Relaxed structures from a DFT study of an O vacancy holding one H in amorphous In-Ga-Sn oxide (In:Ga:Sn = 4:1:1)

They can include metastable forms and reference structures, such as a clean host or a free molecule. Learned potentials proposed many of the starting structures, and made any amorphous part.

A periodic cell (Ga10HIn40O94Sn10, charge +1), relaxed in HSE06:
155
Lattice="12.7366 0 0 0 12.7366 0 0 0 12.7366" pbc="T T T"
O 11.794 8.335 0.149
In 1.136 8.328 0.168
O 12.496 0.326 0.345
O 10.208 11.412 0.508
In 0.34 5.116 0.588
O 12.15 3.135 0.75
O 9.5 1.591 0.822
In 3.353 0.954 0.916
O 4.413 2.777 0.919
In 10.126 3.646 1.041
O 11.047 5.776 0.976
In 0.932 11.481 1.001
O 6.583 12.212 0.995
Ga 10.829 0.35 1.172
O 5.597 7.15 1.286
In 7.488 8.148 1.383
O 2.081 9.701 1.391
O 8.127 4.452 1.537
In 6.5 2.932 1.733
O 9.554 8.379 1.712
O 4.645 10.064 1.743
O 0.701 7.006 1.915
O 1.211 4.222 2.304
In 11.36 7.441 2.293
In 10.169 10.242 2.276
O 12.254 10.664 2.259
In 3.232 3.897 2.467
O 4.586 0.245 2.641
O 2.143 1.458 2.571
In 0.229 2.316 2.626
O 5.311 4.445 2.688
Sn 5.97 11.316 2.652
O 11.588 0.797 2.847
O 7.193 9.643 2.857
Ga 3.299 9.899 3.043
O 10.44 3.803 3.106
O 3.242 5.989 3.075
Sn 5.235 6.357 3.171
O 2.22 11.448 3.335
In 8.755 5.155 3.428
O 7.268 6.789 3.36
Ga 1.731 6.925 3.478
O 6.676 2.529 3.734
O 9.725 11.527 3.72
O 10.447 6.344 3.909
O 2.145 8.682 3.922
In 0.536 10.019 3.937
Sn 3.157 0.381 4.002
O 11.581 8.761 4.001
O 7.111 12.089 4.062
O 4.7 10.527 4.241
O 3.684 2.882 4.312
In 11.859 4.728 4.303
O 4.864 7.807 4.516
In 6.862 8.548 4.623
O 0.34 3.02 4.698
In 11.243 12.516 4.671
Ga 5.403 3.485 4.765
O 0.545 6.271 4.796
In 6.793 1.013 5.117
O 5.403 5.261 5.261
O 0.16 11.466 5.335
O 8.225 4.727 5.365
In 8.526 11.09 5.36
O 2.027 0.93 5.518
In 10.521 7.715 5.496
O 8.806 8.909 5.482
O 4.667 0.116 5.667
O 10.576 1.344 5.777
In 2.201 3.152 5.781
O 11.227 4.421 6.242
O 6.749 10.105 6.174
Sn 4.852 10.807 6.232
O 5.875 2.436 6.334
Ga 6.933 5.616 6.279
O 2.512 5.272 6.394
O 2.794 10.813 6.399
O 10.34 11.329 6.411
In 4.237 7.19 6.475
O 7.885 0.085 6.622
O 6.546 7.373 6.649
In 12.019 2.512 6.698
Ga 9.495 4.516 6.821
Sn 1.379 12.198 6.765
Sn 0.897 6.413 6.864
O 9.318 6.531 6.858
O 2.179 7.923 6.908
O 8.693 2.808 7.091
Ga 9.426 1.092 7.191
O 11.882 7.281 7.179
Sn 4.565 1.051 7.514
O 3.53 2.761 7.459
In 7.942 8.715 7.529
O 4.441 9.16 7.49
O 0.009 0.584 7.646
O 0.997 3.268 7.558
Ga 2.437 9.53 7.757
In 11.29 10.428 7.924
O 6.867 4.89 7.985
O 0.702 10.546 8.008
O 5.332 11.713 8.04
O 2.783 0.249 8.197
O 9.992 8.856 8.171
O 4.347 6.233 8.348
In 7.123 2.918 8.366
In 3.006 4.681 8.387
O 10.869 2.248 8.464
Sn 10.289 6.888 8.6
O 9.349 0.043 8.736
O 9.95 4.891 8.706
O 6 1.311 8.889
In 1.709 1.893 8.916
O 1.188 5.826 8.853
In 7.324 12.213 8.872
O 7.248 9.951 9.237
In 6.157 6.275 9.327
O 8.128 7.266 9.295
In 11.313 0.466 9.474
In 4.967 9.945 9.455
O 2.816 10.075 9.51
O 11.589 11.149 9.903
O 2.89 3.379 9.968
Sn 10.3 3.424 10.044
O 8.321 2.855 10.116
In 1.155 11.252 10.1
O 0.683 0.628 10.262
O 11.421 6.632 10.264
Ga 0.188 5.467 10.384
O 12.323 3.71 10.485
O 5.74 8.033 10.527
Sn 7.799 8.588 10.826
O 7.594 12.416 10.991
O 10.659 1.644 11.106
O 9.771 8.791 11.082
O 5.777 5.266 11.184
O 5.1 10.865 11.317
In 8.447 1.415 11.731
O 9.701 4.505 11.749
In 3.675 3.479 11.812
In 11.145 10.164 11.812
In 0.12 1.986 11.866
O 0.569 10.3 11.86
In 7.629 4.752 12.09
In 10.302 6.927 12.096
O 3.077 8.225 12.055
H 2.464 5.714 12.176
O 8.108 6.925 12.243
In 4.734 6.954 12.154
Ga 6.695 11.333 12.182
O 2.124 2.256 12.437
O 6.987 2.758 12.504
O 7.332 9.597 12.474
O 3.293 5.394 12.564
In 3.667 10.178 12.66
O 2.696 12.036 12.701

A periodic cell (Ga10HIn40O94Sn10, charge +1), relaxed in r2SCAN:
155
Lattice="12.7366 0 0 0 12.7366 0 0 0 12.7366" pbc="T T T"
O 11.788 8.255 0.15
In 1.127 8.374 0.189
O 12.502 0.268 0.387
O 2.372 4.779 0.502
O 10.163 11.342 0.538
In 3.383 1.001 0.588
O 4.359 2.769 0.639
O 9.588 1.515 0.94
O 12.248 3.044 0.851
O 6.744 12.236 0.93
In 0.404 4.998 0.956
O 11.167 5.699 1.013
In 10.165 3.579 1.115
In 1.016 11.506 1.068
O 5.475 7.23 1.221
Ga 10.859 0.213 1.269
In 7.46 8.076 1.345
O 2.158 9.711 1.381
O 8.168 4.392 1.561
In 6.336 2.918 1.748
O 9.551 8.283 1.664
O 4.688 10.13 1.675
O 0.753 7.029 1.91
O 12.27 10.524 2.132
O 5.16 4.566 2.245
O 2.167 1.61 2.302
In 3.105 3.936 2.344
In 11.381 7.412 2.31
In 10.141 10.151 2.331
O 4.66 0.329 2.456
Sn 6.027 11.348 2.561
In 0.178 2.215 2.775
O 7.259 9.647 2.804
O 11.675 0.614 2.932
O 0.905 4.254 2.87
Ga 3.309 9.995 2.979
Sn 5.197 6.32 3.102
O 10.476 3.711 3.182
O 3.193 5.958 3.232
O 2.21 11.59 3.168
O 7.253 6.738 3.285
In 8.764 5.089 3.442
Ga 1.756 7.013 3.508
O 9.818 11.522 3.749
Sn 3.225 0.552 3.81
O 6.461 2.694 3.8
O 10.463 6.291 3.924
O 2.169 8.782 3.92
O 11.475 8.824 3.947
In 0.497 10.041 3.89
O 7.194 12.113 3.954
O 3.643 2.817 4.173
O 4.698 10.631 4.165
In 11.974 4.685 4.292
O 4.884 7.832 4.427
In 6.902 8.511 4.551
O 0.414 6.512 4.734
In 11.266 12.543 4.849
O 0.228 2.803 4.897
In 6.843 1.056 4.963
Ga 5.173 3.387 5.173
O 5.424 5.217 5.222
In 8.543 11.087 5.321
O 2.049 0.887 5.376
O 8.354 4.72 5.427
O 0.168 11.373 5.395
In 10.544 7.698 5.489
O 8.82 8.879 5.464
O 4.759 0.238 5.583
In 2.132 3.078 5.711
O 10.569 1.491 5.799
O 6.759 10.127 6.092
O 2.302 5.213 6.229
Sn 4.883 10.903 6.161
O 11.482 4.544 6.34
Ga 6.965 5.553 6.264
O 6.224 2.4 6.448
In 4.291 7.243 6.392
O 2.847 10.889 6.398
O 7.901 0.123 6.529
O 10.289 11.41 6.489
O 6.594 7.345 6.554
Sn 0.826 6.528 6.737
Ga 9.7 4.603 6.832
O 2.232 7.941 6.844
Sn 1.433 12.271 6.754
In 12.128 2.504 6.884
O 3.902 3.002 6.878
O 9.427 6.492 6.976
Ga 9.368 1.143 7.106
O 11.904 7.601 7.191
O 8.973 2.975 7.407
O 4.498 9.2 7.419
O 12.578 0.421 7.506
Sn 4.681 1.158 7.469
In 7.867 8.763 7.498
Ga 2.494 9.546 7.711
O 1.283 3.016 7.781
In 11.417 10.36 7.802
O 6.905 4.907 8
O 0.786 10.534 8.005
O 5.37 11.782 7.979
O 2.864 0.461 8.129
In 2.943 4.619 8.18
O 4.306 6.201 8.2
O 9.883 9.007 8.162
In 7.209 2.949 8.467
O 1.059 5.778 8.631
O 11.205 2.356 8.725
Sn 10.238 7.118 8.726
O 9.283 0.306 8.753
O 10.551 5 8.867
In 7.331 12.246 8.868
O 6.039 1.345 8.959
O 7.221 9.959 9.222
In 6.043 6.208 9.333
O 8.124 7.24 9.272
In 11.301 0.392 9.436
In 1.976 1.861 9.435
In 4.997 9.953 9.413
O 2.867 10.071 9.485
Ga 12.387 5.31 9.647
O 3.471 3.346 9.707
O 11.545 11.056 9.858
In 1.123 11.141 10.117
O 0.599 0.476 10.229
Sn 10.315 3.387 10.192
O 8.326 2.976 10.278
O 11.541 6.871 10.285
O 5.706 8.003 10.486
O 12.353 3.903 10.798
Sn 7.764 8.522 10.829
O 9.755 8.721 11.036
O 7.703 12.352 10.97
O 10.665 1.59 11.188
O 5.852 5.217 11.209
H 3.437 5.718 11.175
O 5.139 10.907 11.271
O 2.158 2.116 11.719
In 3.5 3.834 11.725
O 9.768 4.555 11.835
In 11.118 10.11 11.819
In 8.477 1.301 11.885
In 0.052 1.911 11.896
O 0.539 10.262 11.897
O 3.019 8.245 12.015
In 7.649 4.644 12.099
In 4.604 6.873 12.094
In 10.307 6.86 12.135
Ga 6.745 11.3 12.143
O 8.106 6.878 12.246
O 7.32 9.558 12.463
O 7.06 2.648 12.604
In 3.704 10.161 12.589
O 2.681 12.014 12.564

A periodic cell (Ga10HIn40O94Sn10, charge +1), relaxed in HSE06:
155
Lattice="12.7366 0 0 0 12.7366 0 0 0 12.7366" pbc="T T T"
O 11.842 8.313 0.122
In 1.169 8.393 0.187
O 12.491 0.273 0.366
O 10.187 11.364 0.515
O 2.374 4.887 0.61
In 3.416 1.022 0.779
O 9.56 1.55 0.836
O 4.375 2.861 0.818
O 12.246 3.069 0.839
O 11.176 5.751 0.93
In 10.17 3.59 1.05
In 0.392 5.013 0.994
In 1.014 11.516 1.029
O 6.641 12.218 0.961
Ga 10.836 0.267 1.205
O 5.546 7.109 1.186
In 7.489 8.11 1.338
O 2.136 9.726 1.409
O 8.165 4.447 1.514
In 6.408 2.968 1.686
O 9.578 8.332 1.675
O 4.685 10.083 1.731
O 0.735 7.05 1.916
O 12.282 10.593 2.161
In 11.383 7.434 2.285
In 10.183 10.191 2.294
In 3.097 3.958 2.436
O 2.171 1.59 2.462
O 4.628 0.302 2.568
Sn 6.009 11.332 2.613
O 5.245 4.454 2.702
In 0.186 2.211 2.769
O 7.233 9.64 2.811
O 11.594 0.681 2.888
O 0.907 4.258 2.866
Ga 3.31 9.985 3.022
O 10.474 3.777 3.102
Sn 5.217 6.38 3.1
O 3.223 6.01 3.181
O 2.219 11.557 3.25
O 7.269 6.782 3.268
In 8.793 5.143 3.38
Ga 1.755 7.015 3.494
O 6.659 2.565 3.684
O 9.766 11.496 3.729
Sn 3.197 0.498 3.91
O 10.492 6.311 3.892
O 2.162 8.768 3.93
O 11.535 8.803 3.949
In 0.519 10.048 3.883
O 7.15 12.111 4.013
O 4.711 10.59 4.207
O 3.66 2.859 4.282
In 11.983 4.672 4.262
O 4.912 7.836 4.458
In 6.917 8.527 4.567
Ga 5.375 3.518 4.713
O 0.488 6.426 4.754
In 11.229 12.509 4.765
O 0.294 2.806 4.864
In 6.787 1.042 5.049
O 8.28 4.74 5.321
O 5.426 5.283 5.267
In 8.526 11.104 5.332
O 0.163 11.425 5.338
O 2.089 0.891 5.484
In 10.549 7.696 5.466
O 8.829 8.874 5.467
O 4.729 0.156 5.636
O 10.533 1.397 5.773
In 2.188 3.097 5.813
O 6.775 10.121 6.119
O 11.355 4.443 6.223
Sn 4.879 10.844 6.197
O 5.948 2.492 6.298
O 2.42 5.217 6.322
Ga 6.971 5.594 6.259
In 4.314 7.202 6.415
O 2.833 10.828 6.383
O 10.304 11.359 6.434
O 7.881 0.14 6.578
O 6.61 7.373 6.604
Ga 9.607 4.542 6.702
Sn 0.89 6.499 6.739
Sn 1.41 12.2 6.745
In 12.05 2.462 6.759
O 9.39 6.435 6.921
O 2.26 7.918 6.857
O 11.894 7.431 7.139
Ga 9.397 1.123 7.168
O 8.828 2.926 7.223
O 3.603 2.8 7.405
O 4.501 9.172 7.443
Sn 4.604 1.086 7.471
In 7.912 8.781 7.503
O 12.64 0.438 7.562
O 1.038 3.152 7.679
Ga 2.494 9.523 7.718
In 11.368 10.415 7.85
O 6.969 4.926 7.981
O 0.753 10.504 7.982
O 5.362 11.727 8.014
O 9.954 8.939 8.115
O 2.809 0.279 8.166
In 2.972 4.699 8.324
O 4.374 6.207 8.254
In 7.137 2.952 8.36
O 10.982 2.263 8.553
Sn 10.267 7.029 8.632
O 9.324 0.136 8.736
O 1.079 5.83 8.655
O 10.588 4.948 8.81
O 6.039 1.329 8.853
In 7.329 12.235 8.863
In 1.837 1.879 9.081
O 7.266 9.962 9.22
In 6.16 6.272 9.299
O 8.195 7.267 9.277
In 11.331 0.413 9.442
In 4.999 9.945 9.429
O 2.856 10.059 9.477
Ga 12.393 5.264 9.599
O 2.932 3.44 9.923
O 11.602 11.101 9.865
O 8.348 2.881 10.131
Sn 10.315 3.348 10.117
In 1.168 11.2 10.074
O 0.666 0.564 10.226
O 11.51 6.823 10.238
O 5.764 8.043 10.47
O 12.341 3.801 10.668
Sn 7.822 8.574 10.819
O 7.631 12.4 10.975
O 10.702 1.589 11.135
O 5.981 5.317 11.144
O 9.794 8.815 11.052
H 3.54 5.639 11.255
O 5.132 10.876 11.286
In 8.453 1.374 11.776
O 9.765 4.483 11.776
In 11.177 10.167 11.811
In 0.107 1.919 11.897
In 3.317 3.776 11.888
O 0.597 10.313 11.865
In 4.654 6.881 12.036
In 7.699 4.732 12.084
In 10.363 6.946 12.08
O 3.072 8.258 12.062
O 2.143 2.09 12.177
O 8.196 6.939 12.238
Ga 6.723 11.319 12.159
O 7.06 2.734 12.524
O 7.333 9.578 12.457
In 3.723 10.181 12.646
O 2.759 12.032 12.701
